Relaxed structures from a DFT study of Ta(NtBu)(NEt2)3 adsorbed on hydroxylated bixbyite Y2O3(111), with 3.1 bridging OH per nm²

They can include metastable forms and reference structures, such as a clean host or a free molecule. Learned potentials proposed many of the starting structures, and made any amorphous part.

A slab (C16H51N4O78TaY48), relaxed in r2SCAN+rVV10 with the first 49 atoms held:
198
Lattice="14.9658 0 0 -7.4829 12.9608 0 0 0 35" pbc="T T F"
H -1.825 3.313 5.002
H 5.525 9.718 5.001
H -3.696 12.884 5
H 0.259 6.599 5.153
H -1.896 9.438 5.152
H 1.629 9.884 5.155
O -1.912 3.443 5.949
O 5.454 9.578 5.948
O -3.539 12.895 5.947
O 0.044 6.606 6.089
O -1.782 9.615 6.089
O 1.737 9.692 6.09
O 3.625 6.319 6.573
O -3.821 6.657 6.573
O 0.195 12.936 6.573
O 10.947 0.073 6.771
O 9.253 3.142 6.771
O 2.075 3.438 6.77
O 5.58 3.372 6.772
O 7.615 6.438 6.772
O 9.425 9.44 6.77
Y -1.958 5.545 7.085
Y 3.656 8.487 7.086
Y -1.699 11.879 7.085
Y 3.739 2.058 7.239
Y 7.326 2.067 7.162
Y 11.31 2.204 7.24
Y 9.509 5.306 7.162
Y 5.612 5.577 7.162
Y 7.397 8.688 7.24
Y 1.765 5.472 7.426
Y -0.001 8.637 7.362
Y -3.624 8.691 7.426
Y 1.857 11.748 7.427
Y 0.221 2.395 7.503
Y -5.519 11.567 7.505
Y 5.295 11.95 7.504
O 1.839 0.818 7.775
O 13.335 1.179 7.775
O 7.274 10.954 7.776
O 5.481 0.798 8.087
O 11.531 4.343 8.086
O -0.264 4.528 8.118
O 5.435 7.81 8.087
O 3.69 10.464 8.118
O -3.429 10.92 8.118
O -1.657 7.545 8.301
O 1.773 7.75 8.301
O -0.12 10.617 8.302
O 7.576 2.31 9.308
O 5.711 5.242 9.305
O 9.175 5.396 9.308
O 11.028 1.927 9.48
O 3.642 2.44 9.476
O 7.78 8.582 9.477
O 2.041 5.154 9.643
O -4.041 8.606 9.642
O 1.99 12.148 9.644
O 0.229 2.149 9.735
O -5.736 11.684 9.734
O 5.505 12.082 9.733
Y 2.101 0.946 10.113
Y 13.095 1.342 10.114
Y 7.254 10.665 10.11
Y 5.619 1.34 10.188
Y 10.995 4.189 10.189
Y 5.835 7.419 10.189
Y 0.008 4.321 10.33
Y -3.744 10.788 10.322
Y 3.734 10.8 10.322
Y 7.486 4.316 10.358
Y 9.132 1.214 10.491
Y 3.976 4.44 10.476
Y 1.877 7.288 10.539
Y 9.34 7.295 10.486
Y -2.111 7.686 10.531
Y 0.225 10.934 10.535
O -0.233 6.489 10.91
O 1.973 9.515 10.911
O -1.754 9.908 10.91
O 4.027 0.016 11.003
O 12.934 3.471 11.012
O 5.495 9.463 11
O 7.187 0.058 11.192
O 11.309 6.192 11.187
O 3.941 6.696 11.177
O 5.796 3.227 11.386
O 9.277 3.391 11.395
O 7.387 6.331 11.395
O 1.641 1.099 12.35
O 13.186 0.866 12.355
O 7.624 10.98 12.355
O -4.051 10.65 12.533
O 3.774 11.139 12.526
O 9.534 0.826 12.592
O 0.275 4.138 12.55
O 3.451 4.271 12.563
O 9.464 7.842 12.588
O 1.633 7.45 12.864
O -1.856 7.809 12.851
O 0.193 10.644 12.853
Y -0.233 6.261 13.144
Y 2.178 9.652 13.143
Y -1.972 10.016 13.148
Y -1.759 3.157 13.219
Y 5.63 9.864 13.2
Y -3.872 12.893 13.203
Y 0.003 0.002 13.296
Y 3.654 6.41 13.43
Y -3.754 6.578 13.421
Y 0.085 12.901 13.425
Y 9.357 3.049 13.545
Y 5.458 3.327 13.536
Y 7.642 6.574 13.548
Y 11.32 0.143 13.577
Y 1.966 3.1 13.584
Y 9.173 9.725 13.581
O 4.019 8.572 13.812
O 7.353 2.185 13.931
O -2.088 5.197 13.859
O 9.383 5.263 13.934
O 5.718 5.494 13.93
O -1.951 12.146 13.884
O 3.827 1.949 14.067
O 11.354 2.312 14.102
O 7.273 8.674 14.125
O -0.045 2.035 14.569
O 5.742 11.896 14.568
O -5.695 11.983 14.572
O 2.052 5.154 14.73
O -3.923 8.707 14.715
O 2.031 11.961 14.703
H -0.266 2.062 15.504
H 0.757 7.145 15.522
H 5.847 11.678 15.498
H -5.56 12.179 15.503
H 1.968 5.312 15.684
H -3.775 8.723 15.664
H 1.965 11.819 15.651
H 5.033 7.37 15.834
H 2.948 2.375 16.147
H -0.225 4.741 16.06
H -0.86 7.701 16.075
H 5.114 2.111 16.157
H 4.271 9.678 16.235
H 5.542 3.84 16.295
H 3.326 7.461 16.258
C 0.164 7.463 16.386
H 6.838 5.584 16.69
H 7.064 7.338 16.674
C 4.337 7.581 16.654
C 5.527 2.876 16.819
H -1.684 5.436 16.758
H 0.632 8.374 16.772
H 1.558 3.19 16.896
H 6.558 2.6 17.048
C -0.651 5.156 16.976
C 2.473 2.632 17.107
C 4.521 9.034 17.082
H 1.379 0.78 17.255
C 6.986 6.461 17.324
H 5.554 9.245 17.372
C 0.175 6.357 17.458
H -0.646 4.38 17.745
N 1.529 5.931 17.692
N 4.505 6.606 17.728
C 2.12 1.338 17.835
N 3.341 3.518 17.874
H 7.933 6.352 17.855
H 3.869 9.284 17.923
H 2.991 0.692 17.964
C 4.701 3.023 18.091
C 5.84 6.612 18.325
Ta 3.081 5.398 18.424
H 4.672 2.069 18.635
H -1.474 7.214 18.594
H 1.696 1.545 18.82
H 5.211 3.721 18.771
C -0.439 6.901 18.753
H 5.991 7.539 18.9
H 5.893 5.803 19.063
H 0.132 7.759 19.115
H -0.422 6.128 19.524
H 2.439 7.96 19.604
N 3.049 5.411 20.439
H 4.019 7.992 20.39
H 3.575 3.399 20.627
H 1.079 3.485 20.628
C 2.948 7.882 20.568
C 3.047 4.165 21.201
C 2.642 6.556 21.244
H 2.609 8.713 21.19
C 1.654 3.645 21.544
H 1.568 6.515 21.479
H 1.716 2.697 22.083
H 3.621 4.314 22.128
H 1.104 4.349 22.17
H 3.171 6.513 22.208

A slab (C16H51N4O78TaY48), relaxed in r2SCAN+rVV10 with the first 49 atoms held:
198
Lattice="14.9658 0 0 -7.4829 12.9608 0 0 0 35" pbc="T T F"
H -1.825 3.313 5.002
H 5.525 9.718 5.001
H -3.696 12.884 5
H 0.259 6.599 5.153
H -1.896 9.438 5.152
H 1.629 9.884 5.155
O -1.912 3.443 5.949
O 5.454 9.578 5.948
O -3.539 12.895 5.947
O 0.044 6.606 6.089
O -1.782 9.615 6.089
O 1.737 9.692 6.09
O 3.625 6.319 6.573
O -3.821 6.657 6.573
O 0.195 12.936 6.573
O 10.947 0.073 6.771
O 9.253 3.142 6.771
O 2.075 3.438 6.77
O 5.58 3.372 6.772
O 7.615 6.438 6.772
O 9.425 9.44 6.77
Y -1.958 5.545 7.085
Y 3.656 8.487 7.086
Y -1.699 11.879 7.085
Y 3.739 2.058 7.239
Y 7.326 2.067 7.162
Y 11.31 2.204 7.24
Y 9.509 5.306 7.162
Y 5.612 5.577 7.162
Y 7.397 8.688 7.24
Y 1.765 5.472 7.426
Y -0.001 8.637 7.362
Y -3.624 8.691 7.426
Y 1.857 11.748 7.427
Y 0.221 2.395 7.503
Y -5.519 11.567 7.505
Y 5.295 11.95 7.504
O 1.839 0.818 7.775
O 13.335 1.179 7.775
O 7.274 10.954 7.776
O 5.481 0.798 8.087
O 11.531 4.343 8.086
O -0.264 4.528 8.118
O 5.435 7.81 8.087
O 3.69 10.464 8.118
O -3.429 10.92 8.118
O -1.657 7.545 8.301
O 1.773 7.75 8.301
O -0.12 10.617 8.302
O 7.571 2.314 9.307
O 5.702 5.243 9.309
O 9.174 5.395 9.308
O 11.027 1.927 9.477
O 3.64 2.445 9.479
O 7.78 8.581 9.48
O 2.047 5.158 9.643
O -4.038 8.606 9.644
O 1.989 12.152 9.642
O 0.23 2.146 9.733
O -5.734 11.684 9.734
O 5.504 12.082 9.733
Y 2.102 0.945 10.114
Y 13.094 1.342 10.109
Y 7.252 10.665 10.111
Y 5.615 1.345 10.188
Y 10.993 4.191 10.189
Y 5.84 7.422 10.191
Y 0.008 4.321 10.323
Y -3.74 10.79 10.325
Y 3.731 10.804 10.322
Y 7.482 4.318 10.36
Y 9.13 1.218 10.486
Y 3.973 4.444 10.49
Y 1.877 7.295 10.536
Y 9.346 7.293 10.489
Y -2.104 7.681 10.537
Y 0.223 10.938 10.535
O -0.222 6.484 10.911
O 1.973 9.521 10.908
O -1.752 9.903 10.91
O 4.028 0.022 11.012
O 12.933 3.469 11.004
O 5.484 9.463 11.002
O 7.185 0.068 11.188
O 11.318 6.188 11.19
O 3.944 6.705 11.192
O 5.786 3.231 11.396
O 9.274 3.391 11.391
O 7.388 6.326 11.395
O 7.62 10.992 12.342
O 13.182 0.867 12.353
O 1.647 1.108 12.354
O 0.276 4.117 12.529
O -4.043 10.66 12.534
O 3.763 11.141 12.53
O 9.537 0.833 12.588
O 3.439 4.287 12.59
O 9.48 7.831 12.585
O 0.197 10.661 12.839
O 1.638 7.47 12.855
O -1.835 7.799 12.855
Y -0.201 6.239 13.148
Y 2.17 9.663 13.147
Y -1.968 10.007 13.15
Y -1.756 3.149 13.205
Y 5.618 9.862 13.204
Y -3.864 12.902 13.22
Y -7.48 12.959 13.289
Y 3.652 6.437 13.428
Y -3.74 6.583 13.435
Y 0.085 12.913 13.417
Y 9.356 3.053 13.542
Y 5.45 3.334 13.548
Y 7.641 6.57 13.548
Y 11.317 0.148 13.577
Y 1.956 3.083 13.575
Y 9.178 9.72 13.567
O 7.349 2.196 13.929
O -2.056 5.186 13.872
O 9.396 5.257 13.927
O 5.705 5.502 13.938
O 4.004 8.581 13.887
O -1.945 12.144 13.895
O 7.263 8.674 14.042
O 3.816 1.967 14.104
O 11.357 2.318 14.11
O -0.048 2.039 14.567
O 5.746 11.902 14.566
O -5.693 11.985 14.558
O 1.893 5.218 14.691
O -3.941 8.688 14.692
O 2.013 11.985 14.706
H -1.131 8.688 15.442
H -0.28 2.036 15.499
H -0.749 10.447 15.529
H 5.867 11.698 15.497
H -5.578 12.134 15.501
H 1.762 5.36 15.632
H -3.722 8.752 15.63
H 1.952 11.85 15.656
H 0.481 9.251 15.94
H 12.01 5.104 16.036
H 8.764 7.273 16.007
C -0.591 9.468 15.995
H -2.887 11.017 16.033
H -0.862 5.042 16.246
H 10.612 6.111 16.362
H 8.819 9.834 16.372
H 7.059 7.241 16.525
H -0.219 6.632 16.66
C 11.383 5.504 16.843
H 7.106 9.713 16.802
H 10.09 3.783 16.875
C 8.096 7.186 16.868
C -0.491 5.654 17.071
C -3.046 10.906 17.116
C 8.123 9.676 17.2
H 8.274 6.216 17.336
H -4.126 10.863 17.275
H 4.501 0.074 17.429
C -1.063 9.483 17.447
H 0.412 5.187 17.474
C 10.697 4.359 17.578
N -2.502 9.64 17.604
H -1.415 12.272 17.596
N -2.799 6.382 17.715
C -2.479 12.142 17.805
C 8.413 8.319 17.852
H -0.763 8.533 17.911
H 8.272 10.482 17.923
H 11.416 3.671 18.028
H -0.517 10.262 17.998
C -1.541 5.808 18.17
N 9.802 8.259 18.206
H 10.049 4.745 18.368
Ta -3.422 8.104 18.511
H -1.712 4.832 18.647
H 6.49 8.213 18.859
H -2.617 12.084 18.887
H -1.129 6.445 18.966
C 7.552 8.16 19.11
H 7.75 7.195 19.58
H 7.782 8.949 19.829
H -1.15 8.555 20.18
N -3.185 8.19 20.492
H -5.024 10.223 20.732
C -1.842 8.396 21.02
H 9.85 7.787 21.154
H -1.327 6.309 21.289
C -4.246 8.359 21.481
H -1.797 9.326 21.604
C -4.647 9.818 21.674
C -1.324 7.235 21.866
H -3.798 10.428 21.99
H -0.306 7.431 22.208
H -3.933 7.932 22.442
H -5.428 9.912 22.432
H -1.946 7.079 22.748

A slab (C16H51N4O78TaY48), relaxed in r2SCAN+rVV10 with the first 49 atoms held:
198
Lattice="14.9658 0 0 -7.4829 12.9608 0 0 0 35" pbc="T T F"
H -1.825 3.313 5.002
H 5.525 9.718 5.001
H -3.696 12.884 5
H 0.259 6.599 5.153
H -1.896 9.438 5.152
H 1.629 9.884 5.155
O -1.912 3.443 5.949
O 5.454 9.578 5.948
O -3.539 12.895 5.947
O 0.044 6.606 6.089
O -1.782 9.615 6.089
O 1.737 9.692 6.09
O 3.625 6.319 6.573
O -3.821 6.657 6.573
O 0.195 12.936 6.573
O 10.947 0.073 6.771
O 9.253 3.142 6.771
O 2.075 3.438 6.77
O 5.58 3.372 6.772
O 7.615 6.438 6.772
O 9.425 9.44 6.77
Y -1.958 5.545 7.085
Y 3.656 8.487 7.086
Y -1.699 11.879 7.085
Y 3.739 2.058 7.239
Y 7.326 2.067 7.162
Y 11.31 2.204 7.24
Y 9.509 5.306 7.162
Y 5.612 5.577 7.162
Y 7.397 8.688 7.24
Y 1.765 5.472 7.426
Y -0.001 8.637 7.362
Y -3.624 8.691 7.426
Y 1.857 11.748 7.427
Y 0.221 2.395 7.503
Y -5.519 11.567 7.505
Y 5.295 11.95 7.504
O 1.839 0.818 7.775
O 13.335 1.179 7.775
O 7.274 10.954 7.776
O 5.481 0.798 8.087
O 11.531 4.343 8.086
O -0.264 4.528 8.118
O 5.435 7.81 8.087
O 3.69 10.464 8.118
O -3.429 10.92 8.118
O -1.657 7.545 8.301
O 1.773 7.75 8.301
O -0.12 10.617 8.302
O 7.571 2.316 9.309
O 5.699 5.241 9.31
O 9.171 5.395 9.308
O 11.022 1.927 9.476
O 3.641 2.446 9.479
O 7.78 8.579 9.477
O 2.045 5.156 9.644
O -4.035 8.606 9.646
O 1.991 12.153 9.644
O 0.228 2.146 9.731
O -5.734 11.681 9.735
O 5.506 12.08 9.732
Y 2.102 0.944 10.109
Y 13.092 1.342 10.106
Y 7.253 10.661 10.108
Y 5.615 1.345 10.189
Y 10.99 4.19 10.188
Y 5.836 7.419 10.19
Y 0.001 4.323 10.321
Y -3.737 10.788 10.326
Y 3.735 10.803 10.322
Y 7.48 4.319 10.363
Y 9.129 1.218 10.489
Y 3.97 4.443 10.493
Y 1.871 7.294 10.536
Y 9.346 7.295 10.485
Y -2.096 7.681 10.545
Y 0.223 10.939 10.537
O -0.222 6.481 10.92
O 1.974 9.524 10.905
O -1.748 9.903 10.918
O 4.029 0.021 11.008
O 12.925 3.466 11.002
O 5.489 9.458 11.007
O 7.186 0.066 11.192
O 11.316 6.19 11.188
O 3.941 6.702 11.193
O 5.784 3.231 11.399
O 9.273 3.395 11.399
O 7.388 6.331 11.394
O 13.174 0.863 12.345
O 1.643 1.1 12.34
O 7.62 10.973 12.344
O 0.262 4.101 12.518
O -4.041 10.658 12.534
O 3.776 11.134 12.531
O 9.535 0.835 12.591
O 3.434 4.29 12.596
O 9.475 7.836 12.583
O 1.641 7.473 12.843
O -1.835 7.799 12.869
O 0.202 10.657 12.851
Y 2.179 9.66 13.14
Y -1.76 3.144 13.202
Y -0.188 6.219 13.174
Y 5.629 9.852 13.212
Y -1.965 10.011 13.163
Y -3.866 12.902 13.214
Y 7.482 12.953 13.273
Y 3.637 6.434 13.424
Y -3.738 6.583 13.421
Y 0.081 12.911 13.425
Y 9.356 3.053 13.549
Y 7.641 6.573 13.547
Y 11.317 0.145 13.574
Y 1.941 3.081 13.565
Y 5.446 3.335 13.551
Y 9.178 9.725 13.568
O 7.348 2.198 13.937
O -2.076 5.185 13.855
O 9.393 5.265 13.946
O 5.704 5.507 13.925
O 4.017 8.573 13.879
O -1.947 12.148 13.889
O 3.808 1.967 14.09
O 11.356 2.312 14.119
O 7.283 8.673 14.103
O -0.046 2.002 14.541
O 5.743 11.897 14.563
O -5.703 11.985 14.558
O 1.769 5.232 14.651
O -3.927 8.734 14.697
O 2.017 11.985 14.703
H -0.257 2.002 15.478
H 1.722 8.345 15.522
H -1.043 8.421 15.477
H 5.872 11.701 15.495
H -5.587 12.198 15.488
H 1.708 5.28 15.618
H -3.794 8.719 15.647
H 0.025 9.848 15.555
H 1.987 11.849 15.653
H -1.909 4.232 16.01
H 3.769 4.461 15.956
C -0.726 9.267 16.099
H -1.584 9.927 16.256
H 2.034 2.657 16.447
H 11.346 5.513 16.376
H -2.68 7.006 16.442
H 3.593 9.639 16.439
H -0.295 3.758 16.505
H 2.716 7.34 16.539
C 2.026 8.184 16.569
H 12.986 1.938 16.889
C -1.293 3.985 16.885
C 4.105 4.405 16.993
C -3.268 6.305 17.041
H 4.925 3.684 17.054
C 2.753 9.411 17.099
H 2.1 10.286 17.143
H 4.484 5.388 17.28
H 10.819 6.821 17.437
N 0.873 7.783 17.364
C -0.196 8.776 17.444
H 3.211 1.86 17.488
C 2.418 2.611 17.469
C 13.094 2.767 17.596
N -1.147 5.166 17.734
N 1.873 4.947 17.813
C 2.943 3.985 17.903
H 12.094 2.962 17.986
H -1.029 8.337 18.012
H 0.131 9.646 18.032
H 1.602 2.294 18.123
H 3.13 9.226 18.108
C -2.41 5.753 18.174
Ta 0.545 6.054 18.287
H -1.235 2.448 18.425
H 11.974 5.018 18.748
H -2.184 6.556 18.887
H 4.274 3.198 19.438
C 3.445 3.905 19.351
H 3.788 4.888 19.681
H 2.642 3.582 20.015
H 0.31 3.694 20.021
H 0.72 8.5 20.014
H 3.034 7.593 20.238
N 0.52 6.434 20.265
H -1.237 4.327 20.584
C 0.944 7.74 20.767
C -0.202 4.143 20.877
C 2.428 7.823 21.118
C 0.48 5.425 21.316
H 2.686 8.827 21.463
H -0.194 3.412 21.688
H 1.493 5.188 21.672
H 0.342 7.991 21.653
H 2.696 7.12 21.907
H -0.06 5.842 22.18

A slab (C16H51N4O78TaY48), relaxed in r2SCAN+rVV10 with the first 49 atoms held:
198
Lattice="14.9658 0 0 -7.4829 12.9608 0 0 0 35" pbc="T T F"
H -1.825 3.313 5.002
H 5.525 9.718 5.001
H -3.696 12.884 5
H 0.259 6.599 5.153
H -1.896 9.438 5.152
H 1.629 9.884 5.155
O -1.912 3.443 5.949
O 5.454 9.578 5.948
O -3.539 12.895 5.947
O 0.044 6.606 6.089
O -1.782 9.615 6.089
O 1.737 9.692 6.09
O 3.625 6.319 6.573
O -3.821 6.657 6.573
O 0.195 12.936 6.573
O 10.947 0.073 6.771
O 9.253 3.142 6.771
O 2.075 3.438 6.77
O 5.58 3.372 6.772
O 7.615 6.438 6.772
O 9.425 9.44 6.77
Y -1.958 5.545 7.085
Y 3.656 8.487 7.086
Y -1.699 11.879 7.085
Y 3.739 2.058 7.239
Y 7.326 2.067 7.162
Y 11.31 2.204 7.24
Y 9.509 5.306 7.162
Y 5.612 5.577 7.162
Y 7.397 8.688 7.24
Y 1.765 5.472 7.426
Y -0.001 8.637 7.362
Y -3.624 8.691 7.426
Y 1.857 11.748 7.427
Y 0.221 2.395 7.503
Y -5.519 11.567 7.505
Y 5.295 11.95 7.504
O 1.839 0.818 7.775
O 13.335 1.179 7.775
O 7.274 10.954 7.776
O 5.481 0.798 8.087
O 11.531 4.343 8.086
O -0.264 4.528 8.118
O 5.435 7.81 8.087
O 3.69 10.464 8.118
O -3.429 10.92 8.118
O -1.657 7.545 8.301
O 1.773 7.75 8.301
O -0.12 10.617 8.302
O 7.571 2.315 9.309
O 5.701 5.24 9.309
O 9.171 5.396 9.308
O 11.022 1.928 9.477
O 3.641 2.444 9.479
O 7.781 8.579 9.477
O 2.046 5.156 9.644
O -4.038 8.606 9.645
O 1.989 12.153 9.643
O 0.229 2.148 9.734
O -5.736 11.685 9.736
O 5.506 12.08 9.731
Y 2.102 0.947 10.113
Y 13.091 1.343 10.105
Y 7.252 10.661 10.108
Y 5.615 1.343 10.189
Y 10.988 4.19 10.186
Y 5.837 7.418 10.188
Y 0.007 4.325 10.326
Y -3.742 10.79 10.327
Y 3.732 10.802 10.322
Y 7.48 4.317 10.362
Y 9.127 1.216 10.49
Y 3.971 4.442 10.493
Y 1.877 7.295 10.536
Y 9.346 7.295 10.489
Y -2.101 7.68 10.539
Y 0.221 10.938 10.535
O -0.221 6.484 10.917
O 1.972 9.525 10.907
O -1.755 9.905 10.911
O 4.026 0.023 11.016
O 12.928 3.474 11.001
O 5.488 9.457 11.005
O 7.184 0.067 11.191
O 11.313 6.185 11.192
O 3.946 6.698 11.19
O 5.785 3.228 11.399
O 9.272 3.393 11.398
O 7.39 6.333 11.393
O 13.167 0.86 12.336
O 7.621 10.969 12.346
O 1.644 1.11 12.354
O 0.265 4.119 12.536
O -4.05 10.66 12.538
O 3.775 11.134 12.528
O 9.53 0.832 12.592
O 3.432 4.279 12.593
O 9.476 7.839 12.592
O 1.649 7.468 12.836
O -1.844 7.798 12.846
O 0.192 10.657 12.838
Y 2.171 9.668 13.148
Y -1.771 3.161 13.2
Y -0.195 6.243 13.169
Y 5.622 9.856 13.206
Y -1.972 10.007 13.152
Y -3.868 12.903 13.223
Y 7.475 12.955 13.266
Y 3.638 6.433 13.427
Y -3.734 6.577 13.426
Y 0.081 12.903 13.424
Y 9.351 3.05 13.55
Y 7.648 6.573 13.541
Y 11.315 0.144 13.572
Y 1.944 3.087 13.586
Y 5.448 3.328 13.55
Y 9.177 9.725 13.578
O 7.344 2.192 13.936
O -2.062 5.197 13.897
O 9.391 5.263 13.934
O 5.718 5.495 13.927
O 4.008 8.581 13.878
O -1.95 12.141 13.892
O 3.805 1.969 14.116
O 11.353 2.314 14.111
O 7.275 8.672 14.109
O -0.1 2.004 14.526
O 5.745 11.9 14.558
O -5.708 11.989 14.562
O 1.86 5.236 14.664
O -3.902 8.716 14.706
O 2.023 11.965 14.687
H 0.866 8.233 15.213
H -0.426 2 15.43
H -0.31 9.567 15.389
H 5.859 11.689 15.489
H -5.594 12.197 15.493
H 1.802 5.404 15.612
H -0.831 7.872 15.603
H 1.97 11.784 15.629
H -3.733 8.738 15.651
C -0.012 8.582 15.77
H 4.582 6.222 15.909
H -0.037 4.022 16.037
H 3.322 7.425 16.259
H 5.584 8.386 16.267
H 1.248 1.954 16.606
H 2.599 3.094 16.609
H 12.648 3.386 16.724
H 5.948 4.797 16.691
C 4.147 6.858 16.696
H 4.633 3.619 16.784
H -0.836 5.33 16.869
H 2.212 9.696 16.906
C -0.413 4.336 17.02
C 5.232 7.83 17.139
C 1.993 2.438 17.239
H 0.826 10.785 17.19
C 0.333 8.668 17.265
C 5.328 4.217 17.379
C -1.514 3.382 17.464
C 1.296 9.842 17.486
H 2.65 1.658 17.63
H -1.157 2.352 17.564
H 6.095 7.311 17.563
N 0.955 7.447 17.669
H -1.464 9.807 17.744
N 3.597 6.013 17.758
H 5.983 3.531 17.921
H -1.628 8.047 17.936
H 4.853 8.529 17.889
N 0.696 4.474 17.961
C -0.953 8.895 18.068
C 1.352 3.234 18.37
H -1.927 3.68 18.43
C 4.584 5.117 18.364
Ta 1.741 6.068 18.49
H 1.566 9.911 18.541
H 0.65 2.6 18.929
H 5.322 5.7 18.934
H 2.133 3.493 19.102
H 4.074 4.495 19.11
H -0.721 8.982 19.131
H 3.017 8.427 19.601
H 4.186 7.38 20.408
H -1.074 6.176 20.48
N 1.705 6.189 20.507
C 3.337 8.045 20.575
H 0.644 4.405 20.766
H 3.673 8.897 21.169
C 0.767 5.368 21.271
C 2.204 7.32 21.277
C -0.612 5.998 21.454
H 1.399 8.039 21.493
H -1.265 5.339 22.03
H -0.552 6.952 21.981
H 1.208 5.151 22.256
H 2.558 6.954 22.253

The free adsorbate (C16H39N4Ta), relaxed in r2SCAN+rVV10:
60
C16H39N4Ta
Ta 0.092 -0.049 0.098
C -3.216 0.201 -2.176
C -2.701 1.071 -1.022
C -2.519 2.512 -1.513
C -3.712 1.043 0.132
N -1.444 0.556 -0.563
H -2.487 0.185 -2.988
H -4.163 0.587 -2.562
H -3.373 -0.824 -1.836
H -3.465 2.922 -1.875
H -1.792 2.547 -2.326
H -2.155 3.147 -0.703
H -3.359 1.664 0.958
H -3.832 0.023 0.5
H -4.687 1.416 -0.193
C -0.843 -4.196 -0.276
C -0.718 -2.856 -0.992
N 0.279 -1.966 -0.408
C 1.638 -2.496 -0.374
C 2.213 -2.841 -1.743
H -1.037 -4.048 0.788
H 0.06 -4.801 -0.375
H -1.669 -4.77 -0.699
H -1.673 -2.332 -0.956
H -0.503 -3.035 -2.055
H 1.695 -3.374 0.287
H 2.288 -1.742 0.092
H 1.674 -3.668 -2.207
H 3.26 -3.137 -1.654
H 2.15 -1.976 -2.406
C 4.036 0.622 -0.795
C 2.833 1.077 0.025
N 1.563 1.045 -0.697
C 1.462 1.979 -1.811
C 1.39 3.441 -1.384
H 4.93 0.586 -0.17
H 4.24 1.304 -1.621
H 3.865 -0.372 -1.214
H 3.024 2.081 0.431
H 2.74 0.431 0.908
H 2.303 1.839 -2.502
H 0.56 1.724 -2.369
H 2.294 3.761 -0.862
H 1.267 4.088 -2.255
H 0.539 3.595 -0.717
C -0.619 2.492 2.312
C -0.637 1.095 2.91
N 0.106 0.14 2.096
C 0.741 -0.915 2.877
C -0.244 -1.883 3.522
H -1.195 3.186 2.928
H -1.054 2.484 1.31
H 0.405 2.862 2.231
H -1.678 0.772 3.055
H -0.182 1.129 3.91
H 1.417 -1.485 2.228
H 1.375 -0.461 3.654
H 0.281 -2.666 4.073
H -0.904 -1.366 4.22
H -0.862 -2.352 2.753
